Relaxed surfaces of NiPtO3 (R-3)

Miller indices refer to the conventional cell with roughly a = 5.2 Å, c = 13.8 Å. A slab's termination, or an adsorbate's site, needn't be the most stable one. Unless it was free, the lattice is the bulk crystal's, which may come from another functional.

A (0001) slab (12 Ni, 36 O and 12 Pt atoms, net moment 14 μB), relaxed in r2SCAN+U:
60
Lattice="0 8.9456 0 -7.7471 4.4728 0 0 0 22.7006" pbc="T T F"
Ni -0.008 8.945 7.539
Ni -2.587 4.464 7.592
Ni -5.165 8.937 7.594
O -1.714 2.851 7.937
O -4.424 4.521 7.934
O -6.793 6.033 7.941
O -1.625 6.026 7.938
O -4.299 7.322 7.938
O -7 8.991 7.941
O -1.84 8.982 7.944
O -4.211 10.508 7.935
O -6.883 11.805 7.942
Pt -0.006 2.98 8.981
Pt -2.591 7.442 8.981
Pt -5.17 11.928 8.975
Pt -5.17 5.957 9.122
Pt -0.003 5.957 9.12
Pt -2.589 10.429 9.118
O -0.852 1.609 10.179
O -3.559 2.936 10.178
O -5.939 4.393 10.186
O -0.767 4.394 10.191
O -3.434 6.07 10.193
O -6.145 7.406 10.182
O -0.985 7.392 10.181
O -3.36 8.859 10.176
O -6.011 10.559 10.182
Ni -2.582 4.458 11.019
Ni -5.169 8.945 10.999
Ni -0.019 8.939 10.994
Ni -2.603 7.431 11.717
Ni -7.74 7.475 11.719
Ni -5.181 11.921 11.701
O -1.811 3.068 12.531
O -6.759 9.021 12.528
O -1.615 8.973 12.474
O -4.305 10.31 12.5
O -7 12.026 12.514
O -4.234 4.485 12.613
O -1.762 5.824 12.554
O -6.917 5.874 12.557
O -4.409 7.512 12.563
Pt -5.2 5.974 13.65
Pt -2.566 10.421 13.571
Pt -7.744 10.462 13.585
Pt -5.154 8.975 13.733
Pt -0.039 8.96 13.726
Pt -2.581 4.451 13.771
O -6.058 10.498 14.699
O -0.976 1.419 14.774
O -3.251 2.851 14.817
O -0.85 4.604 14.771
O -3.567 5.853 14.833
O -0.781 7.413 14.753
O -5.916 7.454 14.801
O -3.436 9.059 14.754
Ni -5.082 3.163 14.877
O -6.17 4.662 14.858
Ni -0.006 2.973 15.136
Ni -2.61 7.431 15.137
